Relaxed structures: Pm-3m CoGa(111) on P63/mmc MnTe(0001)

2 cells of CoGa(111) on 2 of MnTe(0001), with [10-1] along [2-1-10]; the film is strained by +2.5% and +2.5% in the plane and −1.2% along its normal. The learned potential PET-MAD placed the film on the substrate, for up to three pairs of terminations. DFT then relaxed up to 6 Å on each side of the interface, with the rest of the substrate held and the rest of the film rigid, and the same atoms of each slab alone.

The interface (16 Co, 16 Ga, 14 Mn and 14 Te atoms), relaxed in r2SCAN+rVV10:
60
Lattice="-2.0563 3.5617 0 -6.169 -3.5617 0 0 0 50.4" pbc="T T F"
Te -4.399 -2.536 7.114
Mn -4.526 -0.231 8.661
Mn -5.954 -3.433 9.111
Te -2.032 -1.171 10.317
Te -6.174 -1.188 10.839
Mn -4.019 0.064 12.256
Mn -0.094 -0.051 12.388
Te -4.113 -2.374 14.061
Te -2.056 1.187 14.061
Mn -4.113 0 15.704
Mn 0 0 15.704
Te -6.169 -1.187 17.347
Te -2.056 -1.187 17.347
Mn -4.113 0 18.989
Mn 0 0 18.989
Te -4.113 -2.374 20.632
Te -2.056 1.187 20.632
Mn -4.113 0 22.275
Mn 0 0 22.275
Te -6.169 -1.187 23.918
Te -2.056 -1.187 23.918
Mn -2.07 3.552 25.538
Mn -4.151 -0.016 25.753
Te -2.062 1.181 27.195
Te -4.163 -2.395 27.378
Mn -4.168 2.337 28.566
Mn -4.43 -0.195 30.212
Te -2.168 3.487 30.159
Co -4.297 2.258 31.129
Co -6.494 -1.385 31.339
Ga -6.328 1.085 31.905
Ga -2.38 0.99 31.968
Co -4.377 -0.163 32.778
Co -2.316 3.402 32.77
Ga -4.369 2.216 33.606
Ga -6.425 -1.345 33.66
Co -6.419 1.033 34.437
Co -2.322 1.024 34.436
Ga -4.369 -0.158 35.237
Ga -2.3 3.411 35.232
Co -6.423 -1.343 36.071
Co -4.355 2.225 36.056
Ga -6.403 1.042 36.878
Ga -2.29 1.042 36.878
Co -4.346 -0.145 37.687
Co -2.29 3.417 37.687
Ga -6.403 -1.331 38.476
Ga -4.346 2.23 38.476
Co -6.403 1.042 39.289
Co -2.29 1.042 39.289
Ga -4.346 -0.144 40.099
Ga -2.29 3.417 40.099
Co -6.403 -1.333 40.846
Co -4.346 2.229 40.846
Ga -6.4 1.043 41.822
Ga -2.287 1.043 41.822
Co -4.343 -0.143 42.443
Co -2.286 3.418 42.443
Ga -6.398 -1.331 43.278
Ga -4.342 2.231 43.278

The slab of P63/mmc MnTe(0001) alone (14 Mn and 14 Te atoms), relaxed in r2SCAN+rVV10:
28
Lattice="-2.0563 3.5617 0 -6.169 -3.5617 0 0 0 38.4" pbc="T T F"
Te -4.399 -2.536 7.326
Mn -4.526 -0.231 8.873
Mn -5.954 -3.433 9.323
Te -2.032 -1.171 10.528
Te -6.174 -1.188 11.05
Mn -4.019 0.064 12.468
Mn -0.094 -0.051 12.599
Te -4.113 -2.374 14.272
Te -2.056 1.187 14.272
Mn -4.113 0 15.915
Mn 0 0 15.915
Te -6.169 -1.187 17.558
Te -2.056 -1.187 17.558
Mn -4.113 0 19.201
Mn 0 0 19.201
Te -4.113 -2.374 20.844
Te -2.056 1.187 20.844
Mn -4.113 0 22.487
Mn 0 0 22.487
Te -6.169 -1.187 24.13
Te -2.056 -1.187 24.13
Mn -4.031 0.048 25.757
Mn -0.098 -0.055 25.901
Te -4.101 -2.366 27.259
Te -2.077 1.177 27.76
Mn -4.292 -0.101 28.897
Mn -5.752 -3.317 29.366
Te -5.86 -1.005 30.847

The strained slab of Pm-3m CoGa(111) alone (16 Co and 16 Ga atoms), relaxed in r2SCAN+rVV10:
32
Lattice="-2.0563 3.5617 0 -6.169 -3.5617 0 0 0 25.6" pbc="T T F"
Co -6.397 -1.326 6.859
Co -4.341 2.235 6.859
Ga -6.398 1.047 7.317
Ga -2.286 1.047 7.317
Co -4.342 -0.141 8.24
Co -2.286 3.421 8.24
Ga -6.401 -1.33 9.105
Ga -4.345 2.232 9.105
Co -6.402 1.044 9.895
Co -2.289 1.044 9.895
Ga -4.347 -0.143 10.649
Ga -2.291 3.418 10.649
Co -6.405 -1.332 11.506
Co -4.349 2.23 11.506
Ga -6.406 1.043 12.295
Ga -2.293 1.043 12.295
Co -4.349 -0.145 13.104
Co -2.293 3.417 13.104
Ga -6.405 -1.331 13.893
Ga -4.349 2.231 13.893
Co -6.406 1.042 14.706
Co -2.293 1.042 14.706
Ga -4.349 -0.144 15.516
Ga -2.292 3.417 15.516
Co -6.405 -1.333 16.263
Co -4.349 2.229 16.263
Ga -6.403 1.043 17.239
Ga -2.29 1.043 17.239
Co -4.346 -0.143 17.859
Co -2.289 3.418 17.859
Ga -6.401 -1.331 18.695
Ga -4.345 2.231 18.695

The interface (16 Co, 16 Ga, 14 Mn and 14 Te atoms), relaxed in r2SCAN+rVV10:
60
Lattice="-2.0563 3.5617 0 -6.169 -3.5617 0 0 0 50.4" pbc="T T F"
Te -4.399 -2.536 6.984
Mn -4.526 -0.231 8.531
Mn -5.954 -3.433 8.981
Te -2.032 -1.171 10.186
Te -6.174 -1.188 10.709
Mn -4.019 0.064 12.126
Mn -0.094 -0.051 12.257
Te -4.113 -2.374 13.93
Te -2.056 1.187 13.93
Mn -4.113 0 15.573
Mn 0 0 15.573
Te -6.169 -1.187 17.216
Te -2.056 -1.187 17.216
Mn -4.113 0 18.859
Mn 0 0 18.859
Te -4.113 -2.374 20.502
Te -2.056 1.187 20.502
Mn -4.113 0 22.145
Mn 0 0 22.145
Te -6.169 -1.187 23.788
Te -2.056 -1.187 23.788
Mn -8.163 -0.018 25.467
Mn -4.124 0.023 25.473
Te -3.994 -2.271 27.036
Te -2.214 1.229 27.375
Mn -6 -3.378 28.513
Mn -4.218 1.678 29.671
Te -5.902 -1.041 29.934
Ga -3.755 -0.342 31.471
Ga -2.008 3.186 31.456
Co -3.935 1.966 32.237
Co -6.005 -1.612 32.38
Ga -5.992 0.804 33.007
Ga -1.867 0.841 33.059
Co -3.9 -0.353 33.871
Co -1.898 3.203 33.891
Ga -5.96 -1.526 34.733
Ga -3.918 2.017 34.703
Co -1.849 0.841 35.535
Co -5.947 0.85 35.527
Ga -7.996 -0.333 36.322
Ga -3.885 -0.333 36.322
Co -5.925 -1.51 37.166
Co -3.868 2.051 37.166
Ga -5.925 0.864 37.975
Ga -1.812 0.864 37.975
Co -7.981 -0.324 38.749
Co -3.869 -0.324 38.749
Ga -5.925 -1.51 39.612
Ga -3.869 2.051 39.612
Co -5.925 0.862 40.359
Co -1.812 0.862 40.359
Ga -7.981 -0.325 41.134
Ga -3.868 -0.325 41.134
Co -5.924 -1.514 42.024
Co -3.868 2.048 42.024
Ga -5.921 0.864 42.936
Ga -1.808 0.864 42.936
Co -7.976 -0.323 43.36
Co -3.863 -0.323 43.36

The strained slab of Pm-3m CoGa(111) alone (16 Co and 16 Ga atoms), relaxed in r2SCAN+rVV10:
32
Lattice="-2.0563 3.5617 0 -6.169 -3.5617 0 0 0 25.6" pbc="T T F"
Ga -7.983 -0.332 6.868
Ga -3.87 -0.332 6.868
Co -5.927 -1.52 7.755
Co -3.871 2.042 7.755
Ga -5.931 0.853 8.28
Ga -1.818 0.853 8.28
Co -7.978 -0.329 9.324
Co -3.866 -0.329 9.324
Ga -5.927 -1.52 10.082
Ga -3.871 2.042 10.082
Co -5.926 0.856 10.88
Co -1.813 0.856 10.88
Ga -7.987 -0.335 11.687
Ga -3.875 -0.335 11.687
Co -5.934 -1.523 12.502
Co -3.877 2.038 12.502
Ga -5.934 0.851 13.311
Ga -1.821 0.851 13.311
Co -7.99 -0.337 14.085
Co -3.877 -0.337 14.085
Ga -5.934 -1.524 14.947
Ga -3.877 2.038 14.947
Co -5.933 0.849 15.695
Co -1.821 0.849 15.695
Ga -7.99 -0.338 16.469
Ga -3.877 -0.338 16.469
Co -5.933 -1.527 17.36
Co -3.877 2.035 17.36
Ga -5.929 0.851 18.271
Ga -1.817 0.851 18.271
Co -7.985 -0.336 18.696
Co -3.872 -0.336 18.696
